Relaxed structures: amorphous SiO2/HfO2 with an oxide layer of 75% Bi and 25% Ge

Each slab has the added oxide between SiO2 below and HfO2 above. Learned potentials melted, quenched and relaxed it. DFT then relaxed only its middle, for up to 12 steps.

A slab (Bi6Ge2Hf24O109Si24), relaxed in r2SCAN:
165
Lattice="10.5 0 0 0 10.5 0 0 0 30" pbc="T T F"
O 3.533 9.895 5.445
O 1.272 0.677 5.534
O 3.287 2.171 5.501
O 3.229 7.18 5.794
O 9.991 2.781 5.888
Si 2.821 0.724 6.048
O 2.45 4.68 6.011
O 9.232 0.253 6.237
O 5.011 3.895 6.188
Si 0.002 1.269 6.295
O 7.404 2.807 6.344
Si 3.462 3.5 6.408
Si 3.416 8.642 6.475
Si 2.376 6.126 6.706
Si 8.826 3.444 6.816
O 8.62 5.064 6.914
O 0.836 6.633 6.868
Si 6.089 3.212 7.192
O 1.993 8.897 7.271
O 4.726 8.61 7.409
O 7.237 9.408 7.362
Si 8.752 9.887 7.536
O 6.768 6.92 7.608
O 3.221 0.674 7.654
O 9.786 8.64 7.709
Si 0.744 7.982 7.798
O 0.48 1.343 7.854
O 5.498 1.942 8.014
O 3.233 3.182 8.007
Si 7.53 5.58 8.03
Si 6.188 8.374 8.026
O 6.457 4.384 8.243
O 3.021 6.167 8.221
O 9.069 2.975 8.358
Si 3.953 1.817 8.556
O 8.807 0.345 8.856
Si 9.789 1.639 8.915
O 1.108 7.633 9.331
O 8.287 5.96 9.446
Si 2.47 6.773 9.614
O 6.101 8.338 9.636
O 3.847 1.477 10.106
O 3.598 7.691 10.276
O 10.201 1.791 10.459
O 1.958 5.569 10.558
Si 5.004 8.264 10.829
Si 8.374 6.004 11.069
O 4.867 9.777 11.301
Si 4.285 0.751 11.5
O 9.745 5.21 11.509
O 7.019 5.267 11.598
O 9.583 9.986 11.669
Si 9.66 1.095 11.828
Ge 0.794 5.94 11.812
O 8.471 7.479 11.813
O 5.463 7.304 12.044
O 5.45 1.687 12.132
O 0.707 7.637 12.199
O 8.223 1.709 12.254
O 4.398 4.896 12.327
O 2.922 0.48 12.365
Si 5.772 5.779 12.505
Ge 9.723 8.499 12.56
O 2.589 2.895 12.707
O 0.35 1.407 12.915
Si 6.795 1.616 13.08
Si 3.058 4.375 13.084
O 1.713 5.282 13.127
Si 1.968 1.479 13.206
O 6.745 0.153 13.767
O 6.258 5.667 14.048
O 6.754 2.83 14.142
O 9.938 8.93 14.283
O 3.401 4.357 14.675
O 2.008 1.138 14.798
O 8.901 6.108 14.844
O 3.576 7.099 14.975
Si 7.347 6.107 15.203
Bi 0.361 0.079 15.639
Si 3.057 5.696 15.555
O 6.729 7.486 15.791
Bi 6.823 10.144 15.756
Bi 5.628 3.386 15.877
O 1.469 5.707 15.967
O 4.898 9.487 16.008
Bi 10.459 7.241 16.172
O 7.15 4.97 16.418
Bi 9.755 3.574 16.515
Hf 4.778 7.628 16.523
O 1.403 8.979 16.465
O 6.253 1.534 16.658
O 4.05 5.503 16.837
O 8.813 1.929 17.148
O 0.805 3.267 18.122
O 3.528 7.691 18.225
O 0.762 0.271 18.33
O 9.073 4.437 18.263
O 6.022 7.159 18.334
O 0.788 7.194 18.358
O 3.275 0.141 18.531
Hf 7.227 1.546 18.523
O 3.502 3.291 18.521
O 6.418 3.527 18.501
Bi 2.167 5.221 18.514
O 8.586 7.156 18.491
O 6.079 10.292 18.507
Hf 1.942 8.99 18.632
O 8.546 10.309 18.556
Hf 7.273 5.414 18.682
Hf 2.105 1.795 18.929
Hf 7.296 8.738 19.05
Hf 4.662 0.003 20.017
Hf 9.939 0.158 19.98
Hf 4.858 3.511 19.997
Hf 9.94 3.619 20.001
Hf 4.601 7.119 19.984
Hf 9.989 7.056 20.003
O 5.827 1.714 20.121
O 5.813 5.377 20.114
O 0.546 8.916 20.139
O 8.564 1.927 20.233
O 0.575 5.274 20.177
O 0.624 1.898 20.327
O 3.344 5.42 20.383
O 5.817 8.728 20.432
O 3.23 8.821 20.439
O 3.336 1.778 20.535
O 8.496 5.325 20.453
O 8.585 8.763 20.56
O 4.438 0.085 22.116
O 9.69 0.075 22.13
O 4.439 3.582 22.116
O 9.691 3.576 22.132
O 4.44 7.083 22.112
O 9.691 7.079 22.133
O 1.911 0.079 22.311
O 7.163 0.088 22.323
O 1.913 3.582 22.314
O 7.165 3.585 22.321
O 1.911 7.081 22.31
O 7.167 7.086 22.321
Hf 3.03 1.831 22.597
Hf 8.281 1.835 22.617
Hf 3.03 5.334 22.597
Hf 8.282 5.334 22.617
Hf 3.029 8.831 22.595
Hf 8.281 8.837 22.615
Hf 0.449 0.077 23.71
Hf 5.69 0.087 23.704
Hf 0.451 3.578 23.712
Hf 5.691 3.586 23.704
Hf 0.449 7.079 23.711
Hf 5.691 7.086 23.701
O 1.601 1.828 24.129
O 4.4 1.838 24.073
O 6.842 1.838 24.139
O 9.659 1.828 24.085
O 1.597 5.333 24.129
O 4.399 5.339 24.071
O 6.839 5.336 24.134
O 9.654 5.327 24.09
O 1.598 8.826 24.129
O 4.399 8.836 24.069
O 6.839 8.838 24.135
O 9.654 8.835 24.089

A slab (Bi6Ge2Hf24O109Si24), relaxed in r2SCAN:
165
Lattice="10.5 0 0 0 10.5 0 0 0 29" pbc="T T F"
O 6.418 1.572 5.059
O 6.151 4.342 5.084
O 4.098 6.416 5.06
O 1.29 6.825 5.104
O 8.534 3.008 5.231
O 9.166 7.465 5.204
O 7.341 9.453 5.365
O 0.769 2.7 5.63
Si 6.956 3.012 5.628
O 6.619 6.899 5.636
O 4.811 10.078 5.624
O 10.021 4.987 5.693
Si 5.498 5.743 5.692
Si 6.309 0.128 5.818
Si 10.364 6.546 5.834
Si 2.75 7.057 5.799
Si 7.791 7.989 5.918
Si 9.867 3.431 6.039
O 2.774 8.665 6.029
O 2.642 0.963 6.088
Si 3.431 10.082 6.452
Si 2.055 2.389 6.587
O 3.116 3.634 6.607
O 5.06 5.32 7.198
O 2.64 6.227 7.192
O 6.863 2.955 7.261
O 6.517 0.387 7.403
O 10.346 6.828 7.445
O 8.091 8.083 7.526
O 9.66 3.035 7.614
Si 3.524 4.917 7.551
O 1.585 2.335 8.145
O 3.594 10.123 8.059
Si 6.589 1.735 8.288
Si 9.029 7.041 8.365
O 8.13 5.674 8.539
Si 0.167 2.734 8.826
O 5.184 2.157 9.003
O 3.648 4.404 9.088
O 7.651 1.341 9.454
O 1.335 9.843 9.553
Si 2.992 9.985 9.551
O 10.241 1.446 9.678
Si 4.835 3.529 9.849
O 0.114 3.956 9.833
O 6.269 4.31 9.807
O 9.435 7.606 9.813
Si 7.355 5.449 9.948
O 6.592 6.856 10.299
O 3.607 8.658 10.261
Si 0.362 0.243 10.491
O 6.757 9.584 10.523
O 3.272 0.724 10.581
Si 7.751 0.369 10.735
O 9.36 9.962 10.78
O 8.496 5.087 11.043
Si 9.391 8.319 11.243
Si 10.024 4.487 11.265
Si 6.588 8.134 11.27
O 4.492 3.27 11.368
O 0.583 5.721 11.421
O 1.059 0.6 11.886
Si 3.682 8.38 11.874
Si 2.703 0.662 12.142
O 7.804 1.088 12.107
O 8.034 8.048 12.08
O 0.233 8.175 12.086
O 2.691 7.135 12.207
O 5.262 8.081 12.195
Si 1.107 6.821 12.445
O 9.988 3.473 12.469
O 3.187 9.693 12.68
Bi 3.366 3.991 13.091
O 3.028 1.802 13.201
Bi 7.157 2.829 13.303
O 0.778 6.244 13.905
O 5.182 4.49 13.98
O 6.041 1.345 14.138
Bi 0.258 2.925 14.668
O 8.618 2.558 14.855
Bi 7.46 9.178 15.142
O 2.943 7.333 15.151
O 3.003 3.786 15.395
Ge 1.227 7.091 15.406
O 0.373 8.616 15.379
O 5.375 9.617 15.495
O 0.039 0.91 15.565
Bi 4.689 1.277 15.709
Hf 4.651 4.698 15.997
O 5.922 3.166 16.345
O 7.567 7.597 16.377
Hf 4.038 8.396 16.455
O 2.746 10.06 16.46
O 5.118 6.588 16.587
O 7.774 0.017 16.751
Hf 8.948 1.784 16.799
O 10.23 3.377 16.776
O 0.922 6.137 16.787
Hf 0.829 9.956 16.768
O 10.295 0.872 18.108
O 4.471 4.426 18.089
Hf 6.632 6.911 18.053
O 2.955 7.894 18.069
O 5.388 8.782 18.131
O 5.297 1.236 18.183
O 7.279 5.063 18.202
O 0.243 8.568 18.184
Bi 1.447 2.937 18.269
O 7.831 2.034 18.429
Hf 6.323 3.377 18.413
Hf 1.375 6.777 18.675
Hf 6.854 10.294 18.671
O 1.851 4.841 18.942
O 7.781 8.325 19.011
O 3.1 10.135 19.719
Hf 4.095 8.353 19.8
Hf 9.581 8.601 19.847
O 8.445 0.032 19.923
Hf 4.157 1.229 19.914
Hf 3.749 4.849 19.931
O 5.447 6.65 19.922
Ge 9.869 1.107 19.972
O 0.141 2.699 19.997
O 2.993 2.86 19.959
O 2.875 6.709 20.211
O 0.087 6.888 20.207
O 5.562 3.195 20.264
O 5.659 10.176 20.33
O 0.37 10.18 20.376
O 4.396 1.395 21.942
O 9.646 1.395 21.945
O 4.396 4.897 21.942
O 9.646 4.896 21.944
O 4.397 8.395 21.941
O 9.647 8.393 21.943
O 1.674 1.392 22.144
O 6.925 1.394 22.14
O 1.674 4.892 22.142
O 6.925 4.893 22.139
O 1.675 8.393 22.141
O 6.925 8.395 22.138
Hf 0.562 3.141 22.43
Hf 5.813 3.145 22.425
Hf 0.562 6.642 22.429
Hf 5.812 6.644 22.424
Hf 0.564 10.14 22.429
Hf 5.814 10.145 22.426
Hf 3.15 1.392 23.529
Hf 8.399 1.393 23.529
Hf 3.15 4.891 23.529
Hf 8.399 4.893 23.529
Hf 3.151 8.391 23.528
Hf 8.398 8.393 23.528
O 4.445 3.144 23.897
O 9.695 3.145 23.903
O 4.446 6.644 23.9
O 9.695 6.644 23.904
O 4.447 10.144 23.898
O 9.696 10.143 23.901
O 2.004 3.142 23.957
O 7.254 3.145 23.953
O 2.006 6.642 23.954
O 7.254 6.644 23.951
O 2.005 10.141 23.954
O 7.254 10.145 23.951

A slab (Bi6Ge2Hf24O109Si24), relaxed in r2SCAN:
165
Lattice="10.5 0 0 0 10.5 0 0 0 29" pbc="T T F"
O 2.559 4.74 5.037
O 5.259 4.156 5.107
O 4.433 6.752 5.051
O 10.474 4.151 5.374
Si 4.066 5.213 5.485
O 2.59 8.597 5.484
O 5.133 9.379 5.547
O 5.955 1.586 5.591
O 7.864 3.404 5.785
O 10.284 9.016 5.762
Si 4.122 8.143 5.89
Si 6.244 3.152 5.971
Si 1.242 4.993 5.989
O 0.971 6.608 6.02
O 7.634 10.082 6.048
Si 6.064 0.06 6.205
Si 1.165 8.214 6.191
Si 9.262 3.897 6.449
Si 8.955 9.348 6.687
O 3.843 5.244 7.084
O 9.126 5.378 7.091
O 8.441 7.936 7.261
O 5.896 3.523 7.517
O 1.379 4.453 7.54
O 4.256 7.725 7.488
O 5.434 0.229 7.705
O 9.848 2.943 7.663
O 1.408 8.662 7.724
O 6.817 6.023 7.864
Si 8.358 6.497 7.941
O 9.446 10.3 7.901
Si 3.867 6.323 8.278
Si 0.545 3.571 8.638
Si 6.134 4.733 8.578
O 7.372 1.474 8.681
Si 5.768 1.139 9.035
O 2.48 6.587 9.013
Si 8.697 0.591 9.086
O 4.481 2.146 9.199
O 1.754 2.719 9.248
O 4.879 5.508 9.293
Si 1.696 7.999 9.256
O 8.675 6.368 9.523
O 7.264 4.152 9.602
O 10.111 4.287 9.749
O 9.747 1.491 9.95
Si 3.134 2.461 10.092
Si 8.643 4.844 10.117
O 0.383 7.595 10.125
O 8.157 9.926 10.11
O 2.656 8.785 10.348
O 5.918 0.588 10.577
O 2.752 1.122 10.893
O 3.416 3.679 11.102
Si 7.251 0.016 11.352
Si 9.778 1.555 11.586
O 8.415 4.861 11.72
Si 0.149 7.188 11.726
Bi 7.166 7.42 11.845
O 8.241 1.168 12.018
Si 2.761 8.573 11.995
O 0.435 0.567 12.126
O 0.324 5.576 12.093
O 10.171 3.012 12.154
Si 2.05 0.841 12.315
O 9.225 7.666 12.265
O 6.856 9.404 12.397
O 1.434 7.798 12.486
O 4.078 7.786 12.499
Si 9.732 4.506 12.675
O 2.732 9.971 12.804
Bi 2.755 4.035 13.063
O 2.317 2 13.385
Bi 6.616 3.086 13.623
O 6.249 6.864 13.602
O 4.63 3.857 13.87
Si 4.826 7.575 13.997
O 9.392 4.47 14.2
O 6.525 1.244 14.486
O 4.995 8.965 14.79
O 4.006 6.492 14.884
O 6.754 4.244 15.34
Bi 9.612 0.704 15.657
Hf 4.945 4.939 15.842
O 7.99 9.532 15.798
Hf 6.078 10.353 15.788
Bi 2.483 0.312 15.93
O 8.075 6.699 15.892
O 0.605 9.633 16.071
Hf 8.705 4.786 16.233
O 0.87 1.892 16.258
O 4.564 0.829 16.535
O 8.537 2.601 16.614
O 4.063 3.483 16.664
Ge 7.93 8.102 16.858
O 10.285 5.354 17.306
Bi 0.953 7.736 17.301
O 5.563 5.91 17.486
O 6.269 8.583 17.517
O 3.027 9.022 17.462
O 6.667 0.747 17.745
O 2.855 6.337 17.809
O 9.497 0.628 17.88
O 9.31 8.242 17.933
O 2.581 1.151 18.027
O 7.874 4.859 17.986
Hf 4.716 2.186 18.14
Hf 4.428 7.548 18.116
Ge 8.029 2.015 18.301
Hf 0.665 2.092 18.291
O 6.534 2.983 18.765
O 1.396 3.73 18.952
O 9.408 3.022 19.061
O 0.997 8.924 19.149
O 4.291 3.839 19.289
Hf 6.245 4.972 19.279
Hf 9.643 5.059 19.255
Hf 2.695 5.109 19.403
Hf 6.309 9.986 19.448
Hf 2.721 10.104 19.363
Hf 9.59 9.769 19.474
O 4.489 8.952 19.567
O 4.513 0.947 19.785
O 4.562 6.34 19.828
O 7.849 8.905 19.831
O 0.885 0.84 19.881
O 7.966 0.94 19.858
O 0.871 6.148 19.859
O 7.94 6.019 19.977
O 2.701 5.009 21.516
O 6.202 5.01 21.516
O 9.703 5.009 21.515
O 2.702 10.258 21.517
O 6.201 10.259 21.517
O 9.704 10.258 21.518
O 2.702 2.284 21.709
O 6.202 2.284 21.712
O 9.7 2.285 21.709
O 2.701 7.536 21.707
O 6.202 7.536 21.711
O 9.701 7.535 21.709
Hf 0.95 1.169 21.999
Hf 4.451 1.169 22
Hf 7.951 1.17 22
Hf 0.951 6.42 21.998
Hf 4.451 6.42 21.998
Hf 7.951 6.42 21.998
Hf 2.702 3.755 23.099
Hf 6.202 3.756 23.099
Hf 9.701 3.756 23.099
Hf 2.702 9.005 23.1
Hf 6.202 9.006 23.101
Hf 9.703 9.005 23.101
O 0.951 2.608 23.522
O 4.452 2.608 23.525
O 7.951 2.608 23.527
O 0.95 5.05 23.472
O 4.45 5.05 23.472
O 7.953 5.049 23.472
O 0.952 7.857 23.523
O 4.451 7.858 23.524
O 7.952 7.857 23.526
O 0.952 10.3 23.474
O 4.451 10.299 23.475
O 7.951 10.298 23.474

A slab (Bi6Ge2Hf24O109Si24), relaxed in r2SCAN:
165
Lattice="10.5 0 0 0 10.5 0 0 0 29" pbc="T T F"
O 8.712 0.802 5.04
O 3.571 0.845 5.207
O 0.924 1.578 5.155
O 3.072 6.178 5.196
O 9.361 3.34 5.282
O 2.744 3.464 5.296
O 6.132 10.405 5.438
O 8.337 8.736 5.482
Si 9.87 1.815 5.62
O 0.664 5.128 5.603
Si 2.43 1.911 5.724
O 8.807 6.131 5.692
O 4.128 8.732 5.666
Si 2.249 4.91 5.844
Si 7.721 10.218 5.784
Si 9.651 4.77 6.026
Si 4.583 10.281 5.965
Si 3.612 7.319 6.252
Si 8.448 7.494 6.522
O 4.711 6.505 7.13
O 9.931 1.533 7.223
O 7.008 7.413 7.216
O 2.352 7.602 7.262
O 2.51 1.845 7.351
O 7.852 10.403 7.396
O 2.392 4.998 7.469
O 4.439 0.126 7.568
O 9.295 4.494 7.598
O 9.434 7.773 7.8
O 7.606 2.42 7.892
O 6.715 4.896 7.98
Si 6.062 6.389 7.991
Si 8.604 1.15 8.077
Si 2.115 6.365 8.301
Si 3.667 1.329 8.37
Si 7.96 3.932 8.351
O 4.771 2.489 8.746
O 0.616 6.086 8.807
Si 9.92 7.084 9.125
O 5.774 7.019 9.435
O 9.267 0.71 9.51
O 2.661 0.97 9.579
O 2.982 6.591 9.659
O 8.671 6.445 9.873
O 8.043 4.038 10.009
O 0 8.224 10.053
Si 5.332 2.112 10.305
O 6.845 1.524 10.434
O 3.179 9.119 10.426
Si 3.187 0.15 10.849
O 4.744 0.631 10.86
Si 3.102 7.585 10.924
Si 9.836 0.607 11.036
Si 8.168 5.37 10.963
Si 5.986 7.386 10.982
O 6.616 8.882 11.172
O 0.208 1.927 11.399
O 4.888 3.236 11.362
Ge 6.883 0.104 11.563
O 6.834 6.118 11.581
Si 0.361 8.342 11.606
O 0.364 9.954 11.624
O 4.512 7.346 11.706
O 1.784 7.583 11.865
O 8.566 0.274 11.964
O 2.348 3.271 12.136
O 2.49 0.64 12.197
O 9.133 5.189 12.235
Si 1.473 1.936 12.435
Si 3.883 3.466 12.673
O 9.82 7.717 12.659
O 6.261 0.371 13.183
O 4.176 4.879 13.354
Si 9.596 6.26 13.423
O 4.108 2.307 13.795
O 0.995 1.759 13.95
O 0.508 5.724 13.957
O 7.241 2.986 14.142
Ge 7.105 1.288 14.472
Bi 6.146 4.852 14.507
O 8.443 6.422 14.526
O 2.8 8.049 14.498
Bi 4.63 9.009 14.495
O 8.65 0.698 14.966
Bi 1.284 9.587 15.095
Bi 2.042 5.949 15.32
Bi 10.012 2.364 15.377
O 5.75 7.484 15.375
O 3.173 0.024 15.514
Hf 4.124 1.868 15.716
O 5.871 0.898 15.761
O 5.008 3.732 15.928
O 0.695 0.912 16.445
O 1.001 4.226 16.362
Bi 7.603 7.326 16.394
O 0.958 7.657 16.356
O 6.942 5.343 16.784
O 7.633 9.818 17.647
O 4.249 2.214 17.758
O 4.341 5.718 17.836
O 4.721 9.663 17.844
Hf 5.662 4.199 17.895
O 6.868 2.449 17.986
O 9.614 2.502 17.975
O 9.624 5.98 17.993
Hf 6.163 0.531 18.084
Hf 0.348 4.236 18.228
O 10.299 9.43 18.272
Hf 0.567 7.52 18.369
Hf 0.538 0.897 18.464
O 1.56 2.757 18.924
O 1.565 5.659 18.941
O 2.393 7.974 18.976
O 7.476 7.667 19.191
O 2.282 0.373 19.257
Hf 8.532 9.433 19.433
Hf 8.25 2.532 19.534
O 7.14 4.421 19.466
Hf 3.461 6.115 19.491
Hf 3.722 9.394 19.477
Hf 3.366 2.236 19.566
Hf 8.388 5.994 19.637
O 7.336 0.637 19.771
O 4.34 4.096 19.88
O 4.718 0.721 20.022
O 9.8 0.801 20.039
O 9.691 4.175 20.035
O 9.887 7.634 20.078
O 4.642 7.658 20.108
O 3.382 2.425 21.684
O 8.636 2.443 21.683
O 3.387 5.914 21.69
O 8.639 5.943 21.682
O 3.381 9.438 21.693
O 8.634 9.432 21.691
O 0.659 2.436 21.885
O 5.911 2.434 21.871
O 0.666 5.937 21.882
O 5.912 5.93 21.873
O 0.66 9.434 21.898
O 5.906 9.435 21.887
Hf 4.79 0.686 22.174
Hf 10.047 0.686 22.176
Hf 4.791 4.181 22.168
Hf 10.047 4.189 22.169
Hf 4.798 7.68 22.171
Hf 10.047 7.684 22.181
Hf 2.131 2.432 23.273
Hf 7.375 2.438 23.264
Hf 2.13 5.928 23.275
Hf 7.38 5.934 23.264
Hf 2.131 9.432 23.281
Hf 7.378 9.436 23.272
O 3.421 0.685 23.65
O 8.667 0.692 23.638
O 3.42 4.172 23.644
O 8.667 4.193 23.635
O 3.422 7.676 23.638
O 8.67 7.685 23.647
O 0.98 0.687 23.706
O 6.228 0.691 23.697
O 0.977 4.186 23.702
O 6.226 4.185 23.693
O 0.982 7.678 23.711
O 6.231 7.682 23.695

A slab (Bi6Ge2Hf24O109Si24), relaxed in r2SCAN:
165
Lattice="10.5 0 0 0 10.5 0 0 0 29" pbc="T T F"
O 4.519 5.859 5.069
O 6.736 7.377 5.208
O 4.384 8.617 5.17
O 4.951 3.143 5.403
O 8.844 5.83 5.546
O 5.227 0.574 5.605
Si 5.155 7.275 5.592
O 8.979 3.137 5.745
O 2.621 10.382 5.858
O 0.638 4.596 6.003
Si 4.517 4.554 6.06
Si 8.043 7.101 6.143
Si 4.161 9.939 6.077
O 9.036 8.365 6.205
O 8.569 0.456 6.251
O 1.422 2.11 6.313
Si 9.541 4.578 6.262
Si 5.426 1.963 6.42
Si 8.461 1.982 6.767
O 3.075 4.313 6.753
Si 1.598 0.597 6.893
Si 1.624 3.633 6.867
O 6.899 2.22 6.986
Si 9.264 9.726 7.041
O 0.322 10.137 7.086
O 5.689 4.797 7.167
O 5.017 7.252 7.218
O 7.51 6.721 7.64
O 4.37 9.854 7.717
O 4.508 1.939 7.774
O 9.303 4.631 7.895
Si 6.006 6.187 7.939
O 9.339 2.092 8.148
O 2.257 0.732 8.372
O 1.1 3.578 8.42
O 8.564 9.489 8.509
Si 3.866 0.668 8.558
Si 10.008 3.449 8.78
O 5.783 6.278 9.54
O 1.741 6.043 9.772
O 0.11 8.293 9.854
Si 9.277 9.244 9.992
O 4.251 0.69 10.091
O 9.664 3.494 10.326
O 9.778 0.231 10.434
Si 0.508 6.881 10.522
O 5.027 8.73 10.46
O 9.611 6.058 10.592
Si 5.338 7.184 10.822
Bi 6.919 2.112 11.072
O 8.334 8.617 11.15
Si 2.526 5.844 11.225
Si 4.776 10.139 11.221
Si 9.285 4.695 11.394
O 3.984 6.506 11.399
O 2.685 4.294 11.69
O 6.054 0.355 11.845
O 7.787 4.252 11.793
O 5.268 3.481 11.919
O 1.381 6.824 11.942
Si 9.848 0.77 11.963
O 6.395 7.18 12.046
O 0.456 1.909 12.349
O 8.443 1.446 12.358
O 3.626 9.984 12.366
O 10.362 4.6 12.606
Si 7.807 7.927 12.585
Si 3.794 3.552 12.656
O 10.42 9.992 12.809
O 3.33 2.042 13.039
O 8.653 6.704 13.212
Ge 10.423 3.111 13.499
Si 3.478 0.533 13.601
Bi 6.422 4.651 13.554
O 7.524 9.051 13.708
O 4.017 4.511 13.954
Si 0.569 10.003 14.289
O 2.095 0.122 14.439
O 6.247 2.806 14.396
O 8.995 3.247 14.538
O 4.593 0.265 14.738
O 0.48 8.509 14.844
O 0.943 3.049 14.906
Bi 4.056 6.878 15.016
O 10.11 0.421 15.237
Bi 9.423 5.803 15.215
O 7.372 5.983 15.632
O 2.156 6.201 15.572
Bi 8.315 9.468 15.708
Hf 5.829 1.658 15.867
O 7.73 0.964 16.037
O 3.302 8.537 16.101
O 3.669 1.999 16.22
Hf 9.721 2.255 16.285
Bi 2.521 3.779 16.259
Hf 1.32 7.758 16.547
Hf 3.224 0.067 16.611
O 4.881 5.826 16.705
O 9.404 4.185 16.974
O 9.825 7.236 16.998
Ge 6.514 6.311 17.142
O 1.084 2.244 17.267
O 1.423 9.653 17.284
O 5.121 0.02 17.392
O 5.92 2.841 17.445
O 6.392 8.064 17.362
O 8.954 2.027 18.22
O 8.888 9.53 18.217
O 7.613 5.825 18.448
O 2.127 4.359 18.514
O 1.943 7.299 18.467
O 2.923 0.615 18.645
Hf 8.887 4.075 18.902
Hf 5.672 9.253 18.914
Hf 8.933 7.574 18.96
Hf 5.599 2.184 19.241
Hf 1.802 2.261 19.195
Hf 1.819 9.457 19.248
O 10.051 5.782 19.325
O 6.726 0.462 19.451
Hf 8.935 0.523 19.482
O 0.476 0.547 19.61
Hf 1.476 5.796 19.613
O 3.805 8.843 19.715
O 3.748 2.871 19.818
O 7.169 3.293 19.831
O 7.227 8.328 19.839
O 0.111 3.321 19.874
O 0.109 8.391 19.863
O 1.916 7.068 21.427
O 5.409 7.063 21.431
O 8.908 7.065 21.428
O 1.919 1.812 21.452
O 5.412 1.81 21.453
O 8.906 1.81 21.454
O 1.916 4.338 21.637
O 5.411 4.336 21.648
O 8.912 4.335 21.643
O 1.918 9.595 21.625
O 5.421 9.593 21.628
O 8.916 9.593 21.626
Hf 0.164 3.224 21.935
Hf 3.663 3.22 21.939
Hf 7.161 3.222 21.941
Hf 0.167 8.478 21.906
Hf 3.668 8.476 21.907
Hf 7.166 8.475 21.91
Hf 1.919 0.554 23.03
Hf 5.418 0.554 23.032
Hf 8.916 0.554 23.031
Hf 1.915 5.816 23.016
Hf 5.412 5.816 23.023
Hf 8.913 5.816 23.018
O 0.165 1.849 23.405
O 3.665 1.848 23.414
O 7.161 1.85 23.415
O 0.163 7.108 23.377
O 3.661 7.108 23.385
O 7.161 7.108 23.386
O 0.168 9.906 23.444
O 3.669 9.904 23.444
O 7.17 9.905 23.449
O 0.166 4.668 23.452
O 3.66 4.666 23.46
O 7.164 4.669 23.458
